Relaxed structures from a DFT study of Hf on Si's site in SiC (P63mc)

They can include metastable forms and reference structures, such as a clean host or a free molecule. Learned potentials proposed many of the starting structures, and made any amorphous part.

A periodic cell (C80HfSi79), relaxed in HSE06:
160
Lattice="-6.1455 10.6444 0 7.6819 -2.6611 -10.0561 -12.2911 -5.3222 0" pbc="T T T"
Si -6.142 -5.302 -10.053
Si -3.095 -5.32 -10.055
Si -9.196 -0.002 -10.055
Si -6.151 -0.021 -10.054
Si 0.002 0.001 -10.054
Si 4.605 2.654 -10.054
C -6.147 -5.316 -8.167
C -3.078 -5.321 -8.169
C -7.683 -2.663 -8.168
C -4.61 -2.659 -8.169
C -1.538 -2.661 -8.17
C 1.536 -2.659 -8.172
C 4.611 -2.658 -8.172
C -9.214 -0.001 -8.169
C -6.147 -0.005 -8.167
C -3.073 0.001 -8.17
C 0.001 0.002 -8.169
C 3.07 -0.001 -8.173
C -10.754 2.662 -8.171
C -7.683 2.661 -8.174
C -4.612 2.66 -8.175
C -1.535 2.662 -8.172
C 1.535 2.662 -8.172
C -6.15 5.322 -8.175
C 0.004 5.323 -8.171
C -3.073 5.323 -8.017
Si -4.613 -6.209 -7.542
Si -6.145 -3.545 -7.536
Si -3.077 -3.546 -7.54
Si 0 -3.549 -7.544
Si -7.683 -0.889 -7.539
Si -4.609 -0.889 -7.538
Si -1.536 -0.886 -7.543
Si 1.534 -0.886 -7.539
Si 4.607 -0.884 -7.543
Si -9.219 1.774 -7.542
Si -6.148 1.772 -7.545
Si -3.073 1.777 -7.544
Si 0 1.774 -7.539
Si 3.069 1.772 -7.544
Si -7.686 4.435 -7.545
Si -4.622 4.429 -7.515
Si -1.525 4.431 -7.512
Si 1.54 4.436 -7.54
Si -3.073 7.11 -7.513
Si 0.001 7.098 -7.54
C -7.687 -6.209 -5.655
C -9.225 -3.551 -5.656
C -7.684 -0.888 -5.651
C -1.537 -0.886 -5.654
C -9.219 1.774 -5.651
C -6.147 1.776 -5.657
C -3.074 1.781 -5.655
C -10.758 4.434 -5.653
C -7.682 4.434 -5.658
C -6.141 7.093 -5.655
C -6.145 -3.545 -5.642
C -3.076 -3.546 -5.645
C -10.753 -0.886 -5.649
C -4.609 -0.888 -5.644
C 1.533 -0.886 -5.649
C -12.293 1.774 -5.648
C -0.002 1.774 -5.649
C -4.623 4.428 -5.63
C -1.523 4.43 -5.628
C -3.073 7.112 -5.629
Si -6.152 -5.326 -5.038
Si -7.691 -2.664 -5.037
Si -4.609 -2.66 -5.009
Si -1.529 -2.663 -5.039
Si -12.286 0.001 -5.019
Si -9.218 0.001 -5.027
Si -6.147 0.006 -5.039
Si -3.071 0.009 -5.039
Si -0.001 0 -5.028
Si 3.069 -0.001 -5.03
Si -13.826 2.665 -5.021
Si -10.755 2.661 -5.028
Si -7.682 2.662 -5.033
Si -4.613 2.659 -5.023
Si -1.535 2.66 -5.021
Si 1.534 2.661 -5.029
Si -9.215 5.318 -5.039
Si -6.15 5.321 -5.023
Si -3.073 5.323 -5.033
Si -4.61 7.987 -5.021
C -7.7 -2.668 -3.161
C -6.148 0.014 -3.162
C -3.069 0.017 -3.161
C -12.305 5.31 -3.161
C -9.206 5.313 -3.163
C -7.665 7.978 -3.161
C -9.222 -5.325 -3.144
C -10.762 -2.662 -3.145
C -4.609 -2.661 -3.091
C -12.289 0.003 -3.137
C -9.219 0 -3.141
C -0.001 -0.001 -3.141
C -13.827 2.657 -3.14
C -10.753 2.661 -3.141
C -7.68 2.662 -3.149
C -4.61 2.659 -3.14
C -1.537 2.663 -3.14
C -6.146 5.322 -3.14
C -3.074 5.32 -3.144
C -4.606 7.982 -3.14
Si -10.756 -4.435 -2.513
Si -7.684 -4.438 -2.522
Si -12.294 -1.771 -2.511
Si -9.23 -1.775 -2.514
Si -6.193 -1.749 -2.541
Si -3.024 -1.746 -2.54
Si -13.83 0.883 -2.512
Si -10.754 0.888 -2.509
Si -7.684 0.893 -2.515
Si -4.608 0.886 -2.519
Si -1.532 0.895 -2.511
Si -15.36 3.545 -2.512
Si -12.294 3.539 -2.511
Si -9.213 3.543 -2.515
Si -6.145 3.547 -2.514
Si -3.074 3.548 -2.513
Si -10.755 6.155 -2.541
Si -7.68 6.209 -2.52
Si -4.607 6.208 -2.513
Si -6.135 8.869 -2.512
C -6.336 -1.668 -0.697
C -10.756 5.988 -0.698
C -9.023 8.982 -0.697
C -10.752 -4.432 -0.623
C -12.298 -1.763 -0.621
C -9.263 -1.774 -0.623
C -13.835 0.874 -0.621
C -10.758 0.887 -0.62
C -7.699 0.913 -0.623
C -4.608 0.883 -0.626
C -1.512 0.925 -0.62
C -15.35 3.546 -0.622
C -12.309 3.508 -0.621
C -9.203 3.52 -0.623
C -6.145 3.549 -0.623
C -3.077 3.546 -0.621
C -13.826 6.209 -0.628
C -7.682 6.212 -0.626
C -4.606 6.208 -0.621
C -6.099 8.872 -0.621
Hf -10.754 7.982 -0.076
Si -12.283 -5.319 -0.001
Si -7.736 -2.653 -0.008
Si -12.293 0.003 0.001
Si -9.226 0.002 -0.001
Si -6.176 0.035 -0.005
Si -3.036 0.04 -0.006
Si -10.754 2.655 0
Si -4.611 2.661 -0.002
Si -15.364 5.32 -0.003
Si -12.31 5.27 -0.007
Si -9.201 5.278 -0.006
Si -6.143 5.322 -0.002
Si -7.627 7.994 -0.005

A periodic cell (C80HfSi79), relaxed in DD-r2SCAN (15.1% exact exchange):
160
Lattice="-6.1389 10.6328 0 7.6736 -2.6582 -10.0475 -12.2777 -5.3164 0" pbc="T T T"
Si -6.136 -5.297 -10.045
Si -3.091 -5.314 -10.046
Si -9.187 -0.001 -10.046
Si -6.144 -0.02 -10.045
Si 0.002 0.001 -10.045
Si 4.6 2.652 -10.046
C -6.14 -5.311 -8.161
C -3.075 -5.315 -8.162
C -7.675 -2.66 -8.161
C -4.605 -2.656 -8.163
C -1.536 -2.658 -8.164
C 1.534 -2.656 -8.166
C 4.606 -2.655 -8.166
C -9.204 -0.001 -8.163
C -6.14 -0.004 -8.161
C -3.07 0.001 -8.163
C 0.001 0.002 -8.163
C 3.067 -0.001 -8.166
C -10.743 2.659 -8.165
C -7.675 2.658 -8.168
C -4.606 2.657 -8.169
C -1.533 2.659 -8.166
C 1.534 2.66 -8.165
C -6.143 5.316 -8.169
C 0.004 5.318 -8.165
C -3.07 5.318 -8.012
Si -4.608 -6.203 -7.535
Si -6.138 -3.541 -7.53
Si -3.073 -3.542 -7.534
Si 0 -3.545 -7.538
Si -7.675 -0.888 -7.533
Si -4.604 -0.888 -7.532
Si -1.534 -0.885 -7.537
Si 1.532 -0.885 -7.533
Si 4.602 -0.883 -7.536
Si -9.209 1.772 -7.536
Si -6.141 1.77 -7.539
Si -3.07 1.775 -7.538
Si 0 1.772 -7.533
Si 3.066 1.771 -7.538
Si -7.677 4.43 -7.539
Si -4.616 4.425 -7.509
Si -1.524 4.427 -7.507
Si 1.538 4.431 -7.534
Si -3.07 7.101 -7.507
Si 0.001 7.09 -7.534
C -7.679 -6.202 -5.65
C -9.215 -3.547 -5.651
C -6.141 1.774 -5.653
C -3.071 1.779 -5.65
C -7.674 4.43 -5.653
C -6.135 7.086 -5.65
C -6.138 -3.541 -5.638
C -3.072 -3.542 -5.641
C -10.742 -0.885 -5.644
C -7.676 -0.886 -5.647
C -4.604 -0.887 -5.64
C -1.535 -0.885 -5.649
C 1.531 -0.885 -5.645
C -12.279 1.773 -5.644
C -9.209 1.773 -5.647
C -0.002 1.772 -5.645
C -10.746 4.43 -5.648
C -4.617 4.423 -5.626
C -1.522 4.425 -5.624
C -3.07 7.104 -5.625
Si -6.145 -5.32 -5.033
Si -7.682 -2.66 -5.033
Si -4.604 -2.657 -5.005
Si -1.528 -2.66 -5.034
Si -12.273 0.001 -5.015
Si -9.208 0.001 -5.024
Si -6.141 0.006 -5.034
Si -3.068 0.009 -5.034
Si -0.001 0.001 -5.024
Si 3.066 -0.001 -5.026
Si -13.812 2.662 -5.018
Si -10.744 2.659 -5.024
Si -7.674 2.659 -5.029
Si -4.608 2.656 -5.019
Si -1.533 2.658 -5.018
Si 1.532 2.658 -5.025
Si -9.205 5.313 -5.035
Si -6.143 5.315 -5.02
Si -3.07 5.317 -5.028
Si -4.605 7.978 -5.018
C -7.692 -2.664 -3.158
C -6.142 0.014 -3.159
C -3.065 0.016 -3.159
C -12.291 5.304 -3.158
C -9.197 5.307 -3.16
C -7.657 7.97 -3.159
C -9.212 -5.319 -3.142
C -10.75 -2.659 -3.143
C -4.604 -2.658 -3.088
C -12.276 0.003 -3.135
C -9.209 0 -3.139
C -0.001 0 -3.139
C -13.812 2.654 -3.138
C -10.742 2.658 -3.139
C -7.672 2.659 -3.147
C -4.605 2.656 -3.138
C -1.536 2.661 -3.138
C -6.139 5.317 -3.138
C -3.071 5.315 -3.141
C -4.601 7.974 -3.138
Si -10.744 -4.43 -2.512
Si -7.676 -4.433 -2.52
Si -12.281 -1.769 -2.51
Si -9.22 -1.773 -2.513
Si -6.186 -1.747 -2.538
Si -3.021 -1.744 -2.537
Si -13.815 0.882 -2.51
Si -10.743 0.887 -2.508
Si -7.676 0.892 -2.513
Si -4.603 0.886 -2.518
Si -1.53 0.895 -2.51
Si -15.344 3.541 -2.511
Si -12.281 3.535 -2.51
Si -9.203 3.539 -2.513
Si -6.139 3.544 -2.512
Si -3.071 3.544 -2.511
Si -10.743 6.148 -2.538
Si -7.672 6.203 -2.518
Si -4.602 6.201 -2.511
Si -6.128 8.86 -2.51
C -6.327 -1.667 -0.696
C -10.744 5.984 -0.697
C -9.015 8.971 -0.696
C -10.74 -4.427 -0.623
C -12.285 -1.761 -0.621
C -9.252 -1.772 -0.623
C -13.82 0.874 -0.621
C -10.747 0.886 -0.62
C -7.69 0.912 -0.623
C -4.603 0.882 -0.626
C -1.511 0.923 -0.62
C -15.334 3.542 -0.622
C -12.295 3.505 -0.621
C -9.193 3.517 -0.623
C -6.138 3.545 -0.622
C -3.074 3.543 -0.621
C -13.811 6.202 -0.629
C -7.674 6.205 -0.626
C -4.601 6.202 -0.621
C -6.093 8.862 -0.621
Hf -10.742 7.973 -0.076
Si -12.269 -5.312 -0.001
Si -7.726 -2.65 -0.009
Si -12.28 0.003 0
Si -9.216 0.002 -0.002
Si -6.169 0.034 -0.006
Si -3.034 0.039 -0.006
Si -10.743 2.652 -0.001
Si -4.606 2.658 -0.002
Si -15.347 5.314 -0.004
Si -12.296 5.266 -0.008
Si -9.192 5.273 -0.006
Si -6.136 5.317 -0.002
Si -7.62 7.986 -0.006

A periodic cell (C80HfSi79), relaxed in r2SCAN:
160
Lattice="-6.1557 10.662 0 7.6947 -2.6655 -10.0772 -12.3115 -5.331 0" pbc="T T T"
Si -6.153 -5.312 -10.075
Si -3.099 -5.329 -10.076
Si -9.212 -0.001 -10.076
Si -6.161 -0.02 -10.075
Si 0.002 0.001 -10.075
Si 4.613 2.659 -10.076
C -6.157 -5.325 -8.185
C -3.083 -5.33 -8.187
C -7.696 -2.667 -8.186
C -4.618 -2.664 -8.187
C -1.54 -2.665 -8.189
C 1.538 -2.663 -8.19
C 4.618 -2.663 -8.19
C -9.229 -0.001 -8.187
C -6.157 -0.004 -8.186
C -3.078 0.001 -8.188
C 0.001 0.002 -8.187
C 3.075 -0.001 -8.191
C -10.772 2.666 -8.189
C -7.696 2.665 -8.192
C -4.619 2.664 -8.193
C -1.538 2.666 -8.19
C 1.538 2.667 -8.19
C -6.16 5.331 -8.193
C 0.004 5.332 -8.189
C -3.078 5.332 -8.034
Si -4.62 -6.219 -7.558
Si -6.155 -3.551 -7.553
Si -3.082 -3.552 -7.556
Si 0 -3.555 -7.56
Si -7.696 -0.89 -7.555
Si -4.617 -0.89 -7.555
Si -1.538 -0.887 -7.56
Si 1.536 -0.887 -7.556
Si 4.615 -0.886 -7.559
Si -9.234 1.777 -7.559
Si -6.158 1.775 -7.561
Si -3.079 1.779 -7.56
Si 0 1.777 -7.556
Si 3.074 1.776 -7.56
Si -7.698 4.442 -7.561
Si 1.542 4.443 -7.556
Si 0.001 7.109 -7.557
Si -4.629 4.437 -7.532
Si -1.529 4.439 -7.529
Si -3.078 7.121 -7.53
C -7.699 -6.219 -5.667
C -9.24 -3.556 -5.668
C -6.155 -3.551 -5.655
C -3.081 -3.552 -5.658
C -10.771 -0.888 -5.661
C -7.697 -0.889 -5.664
C -4.617 -0.889 -5.657
C -1.539 -0.887 -5.666
C 1.535 -0.888 -5.661
C -12.313 1.777 -5.661
C -9.235 1.778 -5.663
C -6.158 1.779 -5.67
C -3.079 1.784 -5.667
C -0.002 1.777 -5.662
C -10.775 4.442 -5.665
C -7.695 4.442 -5.67
C -6.151 7.105 -5.667
C -4.63 4.435 -5.643
C -1.526 4.438 -5.641
C -3.078 7.123 -5.642
Si -6.162 -5.334 -5.048
Si -7.703 -2.668 -5.047
Si -4.617 -2.664 -5.021
Si -1.532 -2.667 -5.049
Si -12.306 0.001 -5.03
Si -9.233 0.001 -5.038
Si -6.158 0.006 -5.049
Si -3.076 0.009 -5.049
Si -0.001 0.001 -5.039
Si 3.075 -0.001 -5.04
Si -13.85 2.669 -5.032
Si -10.773 2.666 -5.039
Si -7.695 2.666 -5.043
Si -4.621 2.663 -5.034
Si -1.537 2.665 -5.032
Si 1.536 2.665 -5.04
Si -9.231 5.327 -5.049
Si -6.16 5.33 -5.034
Si -3.078 5.332 -5.042
Si -4.617 8 -5.032
C -9.237 -5.334 -3.151
C -10.78 -2.666 -3.152
C -7.712 -2.671 -3.168
C -6.159 0.014 -3.169
C -3.074 0.016 -3.168
C -7.693 2.666 -3.156
C -12.324 5.319 -3.168
C -9.222 5.322 -3.169
C -3.079 5.329 -3.15
C -7.679 7.992 -3.168
C -4.617 -2.665 -3.1
C -12.309 0.003 -3.144
C -9.234 0 -3.148
C -0.001 0 -3.148
C -13.85 2.662 -3.147
C -10.771 2.665 -3.149
C -4.618 2.664 -3.147
C -1.54 2.668 -3.147
C -6.156 5.331 -3.148
C -4.614 7.995 -3.147
Si -10.773 -4.442 -2.519
Si -7.697 -4.445 -2.527
Si -12.314 -1.774 -2.517
Si -9.245 -1.778 -2.52
Si -6.202 -1.752 -2.545
Si -3.031 -1.75 -2.544
Si -13.852 0.885 -2.517
Si -10.772 0.889 -2.515
Si -7.697 0.895 -2.521
Si -4.616 0.888 -2.525
Si -1.534 0.897 -2.517
Si -12.315 3.545 -2.517
Si -9.228 3.549 -2.521
Si -15.386 3.551 -2.518
Si -6.155 3.554 -2.519
Si -3.079 3.554 -2.518
Si -10.773 6.167 -2.545
Si -7.693 6.22 -2.526
Si -4.615 6.218 -2.518
Si -6.145 8.884 -2.518
C -6.342 -1.672 -0.698
C -10.773 6.003 -0.699
C -9.042 8.995 -0.698
C -10.769 -4.44 -0.625
C -12.318 -1.766 -0.623
C -9.276 -1.777 -0.625
C -13.858 0.876 -0.623
C -10.776 0.888 -0.622
C -7.711 0.914 -0.625
C -4.616 0.885 -0.629
C -1.516 0.925 -0.622
C -12.329 3.516 -0.622
C -9.218 3.527 -0.625
C -15.376 3.552 -0.624
C -6.155 3.555 -0.624
C -3.082 3.553 -0.623
C -13.849 6.219 -0.631
C -7.694 6.222 -0.628
C -4.614 6.219 -0.623
C -6.111 8.886 -0.623
Hf -10.772 7.995 -0.071
Si -12.303 -5.327 -0.001
Si -7.746 -2.658 -0.008
Si -12.314 0.003 0
Si -9.241 0.002 -0.002
Si -6.185 0.033 -0.006
Si -3.043 0.038 -0.006
Si -10.772 2.66 0
Si -4.618 2.666 -0.002
Si -15.389 5.329 -0.003
Si -12.329 5.282 -0.008
Si -9.218 5.289 -0.006
Si -6.153 5.331 -0.002
Si -7.643 8.007 -0.005
